Relaxed structures from a DFT study of an O vacancy near the interface of HfO2/SiO2 on Si(001)

They can include metastable forms and reference structures, such as a clean host or a free molecule. Learned potentials proposed many of the starting structures, and made any amorphous part.

A reaction's end (H4Hf33O129Si122), relaxed in HSE06:
288
Lattice="10.8885 0 0 0 10.8885 0 1.0762 -0.3654 37.9438" pbc="T T T"
O 2.861 2.719 0.158
O 8.326 8.109 0.214
Si 4.038 3.843 0.29
Si 9.469 9.261 0.265
Si 1.601 1.723 0.422
Si 2.011 7.051 0.372
Si 4.109 9.388 0.43
Si 7.206 6.971 0.499
Si 7.513 1.794 0.579
Si 9.18 3.57 0.623
Si 0.249 8.143 1.544
Si 2.832 0.049 1.625
Si 8.489 0.012 1.714
Si 5.677 2.776 1.661
Si 3.032 5.459 1.713
Si 5.638 8.191 1.747
Si 8.309 5.383 1.803
Si 0.107 2.756 1.855
Si 4.275 1.375 2.983
Si 9.79 6.791 2.997
Si 1.532 9.527 3.002
Si 7.039 9.569 3.048
Si 1.565 4.155 3.067
Si 4.345 6.797 3.126
Si 9.787 1.288 3.192
Si 6.928 4.101 3.162
Si 5.634 0.023 4.383
Si 2.931 2.738 4.375
Si 8.354 2.702 4.435
Si 0.219 5.485 4.437
Si 2.917 8.185 4.383
Si 8.409 8.163 4.367
Si 5.646 5.464 4.535
Si 0.26 10.832 4.494
Si 1.609 1.37 5.785
Si 6.985 1.361 5.779
Si 4.253 4.079 5.801
Si 9.737 4.088 5.77
Si 1.572 6.842 5.778
Si 7.061 6.834 5.802
Si 4.289 9.539 5.76
Si 9.737 9.495 5.795
Si 8.365 -0.004 7.11
Si 0.216 2.726 7.127
Si 5.64 2.728 7.133
Si 2.913 5.471 7.132
Si 5.665 8.189 7.133
Si 2.955 0.016 7.154
Si 8.397 5.446 7.157
Si 0.209 8.156 7.158
Si 4.317 1.377 8.518
Si 9.719 1.36 8.472
Si 1.564 4.113 8.486
Si 7.002 4.081 8.491
Si 4.297 6.809 8.489
Si 9.747 6.805 8.531
Si 1.573 9.527 8.492
Si 7.03 9.545 8.499
Si 11.058 -0.024 9.821
Si 8.348 2.707 9.847
Si 2.958 2.784 9.829
Si 5.696 0.024 9.862
Si 5.652 5.444 9.854
Si 11.101 5.442 9.878
Si 2.954 8.182 9.852
Si 8.37 8.175 9.871
Si 1.565 1.377 11.062
Si 9.684 4.087 11.188
Si 1.586 6.822 11.21
Si 6.991 6.815 11.217
Si 4.357 9.537 11.194
Si 7.027 1.357 11.282
Si 4.321 4.104 11.264
Si 9.707 9.535 11.259
Si 2.971 0.089 12.395
Si 11.06 2.652 12.415
Si 2.97 5.518 12.593
Si 8.344 5.466 12.571
Si 5.684 8.182 12.625
Si 11.11 8.173 12.572
Si 8.329 -0.043 12.688
Si 5.679 2.729 12.651
Si 1.529 4.041 13.685
Si 1.672 9.607 13.734
Si 4.278 1.315 13.927
Si 9.787 1.322 13.912
Si 9.733 6.822 13.935
Si 7.018 4.121 14.019
Si 4.256 6.921 14.04
Si 7.005 9.477 14.151
Si 0.56 0.184 15.148
Si 2.615 2.524 15.052
Si 10.943 5.18 15.053
Si 8.736 2.966 15.174
Si 3.278 8.775 15.212
Si 5.094 10.398 15.226
Si 5.856 5.768 15.3
Si 8.243 7.85 15.476
O 1.563 1.395 15.585
O 9.851 4.08 15.651
O 7.061 6.767 15.755
H 0.852 5.789 16.138
O 3.015 3.354 16.39
O 8.202 2.194 16.512
O 11.203 10.253 16.549
H 5.371 -0.064 16.627
O 5.116 5.408 16.705
O 2.488 8.66 16.678
O 8.895 8.104 16.969
Si 1.281 9.368 17.526
Si 2.58 3.397 17.945
O 6.477 3.548 17.86
Si 7.867 2.73 17.999
O 10.046 5.933 17.953
O 1.065 3.998 18.113
Si 5.316 4.643 18.102
Si 9.782 7.515 18.212
O 11.218 8.264 18.219
O 2.675 1.908 18.54
O 9.215 3.506 18.506
O 3.83 4.21 18.613
Si 10.493 4.532 18.645
O 1.962 10.273 18.683
O 7.453 1.529 18.969
O 5.955 5.555 19.278
Si 2.074 0.776 19.503
O 9.033 7.707 19.658
O 0.582 1.302 19.886
O 6.679 10.085 19.96
Si 7.551 0.546 20.233
O 10.679 4.823 20.216
O 9.149 0.268 20.391
O 2.941 0.612 20.85
Si 6.348 5.21 20.808
Si 10.389 1.051 21.028
O 7.812 4.626 21.144
Si 9.17 7.727 21.31
Hf 6.004 8.815 21.289
O 5.265 4.155 21.427
O 6.28 6.67 21.505
O 7.115 1.202 21.636
O 3.266 5.793 21.668
Hf 9.703 4.485 21.831
O 10.244 8.793 21.774
O 10.039 2.446 21.869
O 4.159 8.272 21.933
O 1.572 7.741 22.136
O 7.803 8.501 22.065
O 2.83 3.183 22.169
Si 3.88 4.391 22.193
O 10.995 0.261 22.306
Si 3.023 7.216 22.38
O 5.406 10.292 22.568
Hf 3.131 1.046 22.766
O 11.272 4.875 23.123
Hf 0.672 9.237 23.134
Hf 7.551 6.652 23.298
O 2.585 9.992 23.28
Hf 6.573 0.868 23.512
O 4.883 1.957 23.558
O 1.56 1.838 23.686
O 3.832 4.62 23.847
O 6.458 5.012 23.828
Hf 10.427 1.55 23.934
O 8.854 4.936 23.863
O 8.409 2.03 23.989
O 3.336 7.224 24.053
O 5.87 7.616 24.068
Hf 4.436 9.212 24.108
Hf 1.828 3.852 24.153
Hf 10.421 6.056 24.736
O 11.458 7.841 24.671
O 10.637 10.634 24.733
O 8.721 7.444 24.754
O 6.214 10.18 24.886
Hf 7.491 3.63 25.011
Hf 5.036 5.932 24.993
O 3.704 0.359 25.064
O 10.987 3.094 25.23
O 6.573 1.709 25.507
O 1.371 5.497 25.455
Hf 4.528 2.209 25.69
O 2.698 3.024 25.863
O 5.579 4.023 25.94
Hf 2.158 7.334 26.011
O 3.701 8.799 26.017
O 6.696 6.28 26.331
O 3.751 6.043 26.512
O 8.607 9.782 26.508
O 9.763 6.004 26.6
Hf 6.823 -0.23 26.745
Hf 8.295 7.593 26.765
Hf 10.525 10.449 26.786
O 1.454 0.798 26.853
O 7.984 3.773 26.904
O 1.277 9.142 26.87
Hf 3.016 10.492 26.904
O 9.929 1.48 27.033
Hf 0.93 2.736 27.141
O 4.69 0.925 27.338
O 6.506 8.841 27.556
Hf 6.507 4.934 27.9
O 9.972 7.943 28.006
O 1.94 6.919 28.066
O 7.257 1.159 28.169
O 10.383 3.933 28.194
O 2.241 3.795 28.307
Hf 8.871 2.514 28.376
O 4.903 3.703 28.48
Hf 3.376 5.482 28.493
O 8.018 6.194 28.547
Hf 9.948 5.875 28.745
O 5.213 6.416 28.846
O 2.768 9.736 28.869
O 10.613 10.342 28.864
Hf 0.827 8.526 28.969
Hf 5.59 1.896 29.195
O 0.913 1.885 29.358
O 7.297 3.481 29.405
Hf 5.769 8.353 29.388
O 5.4 10.503 29.64
O 3.725 1.523 29.893
O 11.056 6.953 30.105
Hf 2.35 2.985 30.196
O 9.26 1.88 30.263
O 2.88 5.118 30.371
O 7.376 8.237 30.377
Hf 3.605 10.383 30.52
Hf 10.889 0.498 30.579
O 9.543 4.653 30.76
O 4.417 8.503 30.895
O 0.901 9.37 30.877
O 5.856 2.5 31.241
Hf 7.926 3.25 31.398
O 1.941 0.857 31.602
O 1.066 3.694 31.667
Si 7.716 8.421 31.943
Si 10.586 4.503 31.974
O 3.516 3.402 32.053
O 7.075 4.929 32.093
Hf 11.164 7.875 32.137
O 9.175 7.858 32.193
O 9.882 0.109 32.275
O 2.405 7.223 32.254
O 7.47 9.964 32.33
Si 4.829 2.605 32.509
Hf 2.521 5.197 32.458
O 7.822 1.72 32.635
O 11.247 5.823 32.609
O 3.208 9.85 32.696
O 6.515 7.599 32.759
Si 8.417 0.26 32.93
O 4.244 1.128 32.872
O 4.738 5.965 32.949
Si 2.737 0.482 32.991
Hf 4.061 7.966 32.958
O 9.786 3.601 33.092
Si 6.386 5.951 33.101
O 5.427 3.307 33.852
O 11.185 8.715 33.933
O 1.92 0.789 34.312
O 2.445 5.223 34.418
O 7.192 5.85 34.515
O 8.274 0.079 34.553
Si 9.994 3.442 34.75
O 3.423 7.635 34.814
O 11.516 2.885 35.1
O 3.489 2.524 35.341
O 8.801 2.51 35.269
O 9.633 4.911 35.304
O 9.265 7.461 35.255
Si 5.113 2.786 35.381
Si 2.453 6.472 35.439
Si 10.757 8.139 35.368
O 6.208 1.571 35.518
Si 1.958 1.948 35.456
Si 8.486 6.062 35.486
Si 7.82 1.248 35.568
O 11.835 6.994 35.731
O 5.436 3.784 36.63
O 10.803 9.214 36.614
O 1.874 1.251 36.914
O 2.878 5.907 36.903
O 7.861 6.002 36.983
O 8.153 0.796 37.071
H 10.73 3.622 37.233
H 5.833 9.597 37.164
O 4.1 7.894 37.901
